Relaxed structures from a DFT study of gaseous V(iPr)Cl3; name: trichloro(isopropyl)vanadium

They can include metastable forms and fragments. An ion may have rearranged or come apart. Learned potentials proposed many of the starting structures.

The neutral form of V(iPr)Cl3 (3 C, 3 Cl, 7 H and 1 V atoms, doublet), relaxed in ωB97X-D3(BJ):
14
pbc="F F F"
V -1.081 0.229 1.333
C 0.717 1.155 -0.777
C -0.134 -0.036 -0.365
C 0.556 -1.387 -0.476
H 1.639 1.194 -0.177
H 1.009 1.061 -1.838
H 0.186 2.111 -0.658
H -1.114 -0.038 -0.901
H 1.47 -1.402 0.137
H 0.85 -1.575 -1.523
H -0.091 -2.215 -0.153
Cl -2.41 -1.446 1.592
Cl -2.203 2.06 1.163
Cl 0.607 0.289 2.643

The cation of V(iPr)Cl3 (3 C, 3 Cl, 7 H and 1 V atoms, charge +1, triplet), relaxed in ωB97X-D3(BJ):
14
pbc="F F F"
V -1.455 0.683 1.511
C -0.53 0.414 -0.725
C 0.29 -0.823 -0.384
C 1.787 -0.653 -0.499
H -0.189 1.315 -0.163
H -0.374 0.708 -1.774
H -1.628 0.239 -0.669
H -0.079 -1.703 -0.926
H 2.145 0.199 0.099
H 2.03 -0.466 -1.557
H 2.316 -1.563 -0.186
Cl -3.568 0.491 1.456
Cl -0.617 2.404 2.431
Cl -0.129 -1.245 1.385

The anion of V(iPr)Cl3 (3 C, 3 Cl, 7 H and 1 V atoms, charge -1, triplet), relaxed in ωB97X-D3(BJ):
14
pbc="F F F"
V -0.648 0.228 1.613
C 0.505 1.14 -0.942
C -0.315 -0.025 -0.385
C 0.338 -1.381 -0.662
H 1.503 1.18 -0.471
H 0.664 1.045 -2.037
H 0.015 2.109 -0.757
H -1.334 -0.006 -0.822
H 1.324 -1.451 -0.17
H 0.502 -1.544 -1.747
H -0.277 -2.214 -0.285
Cl -1.918 -1.533 2.27
Cl -1.76 2.196 1.811
Cl 1.402 0.258 2.584

The neutral form of V(iPr)Cl2 (3 C, 2 Cl, 7 H and 1 V atoms, triplet), relaxed in ωB97X-D3(BJ):
13
pbc="F F F"
V 1.327 0.265 -0.987
C -0.311 -1.286 1.02
C 0.14 0.103 0.597
C -0.81 0.912 -0.267
H 0.509 -1.835 1.509
H -0.645 -1.882 0.155
H -1.149 -1.237 1.738
H 0.561 0.693 1.426
H -0.366 1.182 -1.286
H -1.721 0.363 -0.544
H -1.064 1.9 0.14
Cl 2.559 2.099 -0.969
Cl 0.971 -1.277 -2.532

The cation of V(iPr)Cl2 (3 C, 2 Cl, 7 H and 1 V atoms, charge +1, doublet), relaxed in ωB97X-D3(BJ):
13
pbc="F F F"
V 1.041 0.1 -1.262
C -0.274 -1.062 1.171
C 0.148 0.208 0.466
C -0.859 1.009 -0.324
H 0.604 -1.653 1.471
H -0.928 -1.683 0.542
H -0.826 -0.8 2.09
H 0.836 0.838 1.058
H -0.512 1.263 -1.392
H -1.808 0.48 -0.49
H -1.026 2.025 0.062
Cl 2.91 1.015 -1.221
Cl 0.694 -1.739 -2.172

The anion of V(iPr)Cl2 (3 C, 2 Cl, 7 H and 1 V atoms, charge -1, quartet), relaxed in ωB97X-D3(BJ):
13
pbc="F F F"
V 1.871 0.681 0.117
C -1.165 1.019 0.039
C -0.071 0.079 -0.482
C -0.343 -1.366 -0.056
H -2.187 0.711 -0.276
H -1.022 2.059 -0.308
H -1.165 1.052 1.143
H -0.078 0.117 -1.594
H 0.41 -2.06 -0.469
H -0.305 -1.467 1.045
H -1.345 -1.735 -0.375
Cl 3.485 -0.44 -1.129
Cl 1.916 1.352 2.344
